Relaxed structures from a DFT study of BuPO3H2 adsorbed on amorphous Al2O3 with 7.2 OH per nm²

They can include metastable forms and reference structures, such as a clean host or a free molecule. Learned potentials proposed many of the starting structures, and made any amorphous part.

A slab (Al72C4H39O125P), relaxed in r2SCAN+rVV10 with the first 104 atoms held:
241
Lattice="14.9465 0 0 -0.4733 14.8365 0 0 0 36" pbc="T T F"
H 10.179 3.767 5
H 2.469 11.185 5
H 1.038 0.044 5.199
H 8.275 7.462 5.199
H 3.041 3.541 5.731
H 10.277 10.959 5.731
O 0.355 0.411 5.761
O 10.582 3.503 5.829
O 7.592 7.829 5.761
O 2.872 10.921 5.829
H 12.92 3.476 6.071
H 5.21 10.895 6.071
O 3.419 3.941 6.52
O 10.655 11.36 6.52
H 5.532 0.909 6.611
H 12.769 8.327 6.611
O 12.959 4.206 6.703
H 6.51 6.627 6.696
O 5.249 11.624 6.703
H 13.746 14.045 6.696
O 0.907 3.279 6.923
O 9.609 5.759 6.856
O 8.144 10.697 6.923
O 1.899 13.177 6.856
O 2.869 1.349 7.008
O 5.553 1.782 7.013
O 10.105 8.767 7.008
O 12.79 9.2 7.013
O 9.796 0.95 7.106
Al 0.861 1.464 7.097
Al 9.611 2.621 7.104
O 7.967 3.343 7.13
Al 11.228 4.802 7.081
O 2.086 8.368 7.106
Al 8.097 8.883 7.097
Al 1.901 10.039 7.104
O 0.257 10.761 7.13
Al 3.518 12.22 7.081
O 6.423 5.827 7.281
O 13.659 13.245 7.281
Al 8.091 5.105 7.485
Al 0.382 12.523 7.485
Al 4.02 2.601 7.626
O 11.853 6.381 7.639
Al 11.257 10.019 7.626
O 4.143 13.8 7.639
O 14.057 1.818 7.656
O 6.348 9.236 7.656
Al 2.06 4.405 7.78
Al 10.14 7.227 7.85
Al 9.296 11.824 7.78
Al 2.43 14.646 7.85
Al 14.329 3.701 7.858
Al 6.62 11.12 7.858
O 3.364 5.818 8.201
O 10.601 13.236 8.201
Al 6.812 2.434 8.336
O 10.482 3.667 8.326
Al 14.049 9.853 8.336
O 2.772 11.086 8.326
Al 10.332 0.011 8.432
O 1.192 0.202 8.424
Al 2.622 7.429 8.432
O 8.428 7.62 8.424
O 5.396 3.583 8.509
O 0.506 5.039 8.528
Al 5.085 5.312 8.5
O 12.633 11.001 8.509
O 7.743 12.458 8.528
Al 12.322 12.73 8.5
O 2.82 3.28 8.972
O 10.057 10.698 8.972
Al 12.64 7.015 9.114
Al 4.93 14.433 9.114
O 6.635 0.832 9.174
Al 13.199 1.683 9.16
O 8.344 5.219 9.245
O 13.872 8.251 9.174
Al 5.489 9.102 9.16
O 0.634 12.637 9.245
O 11.574 0.961 9.329
O 3.864 8.38 9.329
O 13.266 3.426 9.36
O 5.556 10.844 9.36
O 3.74 0.205 9.503
O 10.977 7.623 9.503
O 8.234 2.634 9.619
O 0.524 10.053 9.619
Al 7.493 6.851 9.739
O 1.411 7.275 9.674
Al -0.216 14.27 9.739
O 8.648 14.694 9.674
Al 9.451 3.925 9.782
Al 1.741 11.344 9.782
O 5.783 6.028 9.955
O 13.02 13.446 9.955
O 13.334 5.786 10.122
O 5.624 13.205 10.122
Al 0.323 5.853 10.183
Al 7.559 13.271 10.183
O 14.385 0.993 10.252
O 6.675 8.411 10.252
Al 7.978 1.094 10.604
Al 0.268 8.512 10.604
Al 9.893 10.973 10.643
Al 2.652 3.521 10.661
Al 12.52 4.327 10.694
Al 4.803 11.751 10.706
O 10.716 4.458 10.95
O 2.996 11.871 10.963
Al 2.911 0.397 11.076
Al 11.067 0.92 11.087
Al 10.164 7.831 11.087
Al 3.332 8.338 11.075
O 1.132 4.412 11.179
O 8.605 6.937 11.228
O 8.353 11.788 11.196
O 0.901 14.3 11.206
O 2.606 2.042 11.509
O 1.838 9.138 11.549
O 11.236 11.758 11.505
O 9.568 1.705 11.563
O 3.987 4.32 11.568
O 0.129 6.932 11.608
O 10.047 9.518 11.576
O 7.381 14.344 11.617
O 12.388 2.032 11.679
Al 5.192 5.756 11.689
O 4.643 9.433 11.692
Al 12.425 13.172 11.689
O 6.655 1.713 11.801
O 13.868 9.118 11.77
Al 13.993 1.24 11.9
Al 6.247 8.658 11.894
O 3.695 6.903 12.046
O 10.963 14.336 12.069
O 11.358 7.197 12.197
O 3.665 14.675 12.184
O 6.657 4.781 12.311
O 13.874 12.188 12.329
O 12.727 4.518 12.498
O 6.22 7.075 12.545
O 4.987 11.931 12.514
O 13.475 14.488 12.538
Al 7.809 6.291 12.746
Al 0.113 13.701 12.713
Al 5.414 0.828 12.805
Al 0.717 3.847 12.841
Al 10.863 4.852 12.796
Al 12.656 8.207 12.779
Al 13.871 10.532 12.834
Al 3.13 12.241 12.824
Al 6.679 3.136 12.853
Al 7.908 11.253 12.88
O 14.534 2.505 12.968
O 6.77 9.912 12.975
Al 10.903 10.858 13.05
Al 3.746 3.607 13.198
Al 9.507 2.057 13.305
O 9.147 5.189 13.344
Al 0.33 6.887 13.304
Al 1.749 9.496 13.284
Al 7.566 14.304 13.322
O 1.402 12.573 13.35
O 5.082 2.517 13.529
Al 12.581 2.778 13.462
O 10.824 3.175 13.539
O 12.29 9.868 13.503
Al 4.845 10.15 13.519
O 3.09 10.563 13.56
H 8.72 4.261 13.667
H 0.971 11.681 13.683
O 8.129 2.971 13.792
O 2.114 3.195 13.781
O 0.132 5.208 13.781
O 1.768 7.78 13.823
O 0.35 10.349 13.806
O 9.292 10.55 13.793
O 7.34 12.627 13.799
O 1.348 0.057 13.907
O 9.494 0.337 13.877
Al 3.461 7.019 13.89
O 13.628 7.216 13.912
O 11.203 12.504 13.917
Al 10.739 14.397 13.935
O 5.907 14.642 13.919
O 4.072 5.233 14.019
O 8.571 7.47 13.962
Al 13.206 5.419 14.074
Al 5.456 12.845 14.083
O 12.314 1.091 14.187
O 11.445 5.74 14.323
O 4.556 8.453 14.268
O 3.682 13.161 14.327
Al 1.576 1.67 14.596
Al 8.765 9.082 14.682
Al 9.953 6.568 14.769
Al 2.182 13.968 14.843
O 13.15 3.782 14.937
O 5.414 11.203 14.948
H 11.235 12.456 14.89
H 4.412 5.093 14.962
H 5.136 8.165 15.044
H 12.578 0.987 15.11
O 3.093 0.919 15.287
H 13.963 3.392 15.327
O 10.318 8.316 15.327
H 6.222 10.822 15.361
O 7.023 5.297 15.65
O 2.995 6.753 15.745
O 10.814 14.106 15.7
O 0.405 2.223 15.756
O 7.591 9.618 15.819
H 8.005 5.397 15.924
H 10.981 8.641 15.936
H 3.683 1.233 15.973
O 9.421 5.726 16.223
H 2.84 7.564 16.237
H 7.041 8.903 16.189
H 3.672 6.149 16.269
O 5.87 7.502 16.286
O 1.49 13.346 16.285
H 10.167 14.513 16.273
H 9.939 4.94 16.409
H 0.245 1.68 16.53
O 4.732 5.24 16.533
P 6.038 6.039 16.635
H 1.714 12.472 16.599
H 8.445 7.133 17.952
C 6.703 5.908 18.307
H 7.2 4.937 18.396
C 7.646 7.049 18.693
H 7.094 7.993 18.665
H 5.841 5.881 18.981
H 10.017 8.079 19.727
H 8.813 5.904 20.088
C 8.265 6.853 20.071
C 9.2 7.994 20.448
H 8.669 8.948 20.455
H 7.47 6.76 20.819
H 9.639 7.847 21.435

The free adsorbate (C4H11O3P), relaxed in r2SCAN+rVV10:
19
C4H11O3P
C 2.416 1.315 -0.338
C 0.944 0.957 -0.195
C 0.727 -0.175 0.802
C -0.741 -0.505 1.086
P -1.633 -1.083 -0.36
O -0.909 -1.973 -1.276
O -2.941 -1.681 0.332
O -2.191 0.232 -1.099
H 2.835 1.642 0.616
H 2.994 0.452 -0.675
H 2.565 2.119 -1.06
H 0.548 0.662 -1.171
H 0.371 1.837 0.119
H 1.228 -1.076 0.437
H 1.204 0.089 1.751
H -0.815 -1.305 1.826
H -1.276 0.359 1.489
H -3.502 -2.151 -0.295
H -1.824 0.286 -1.988
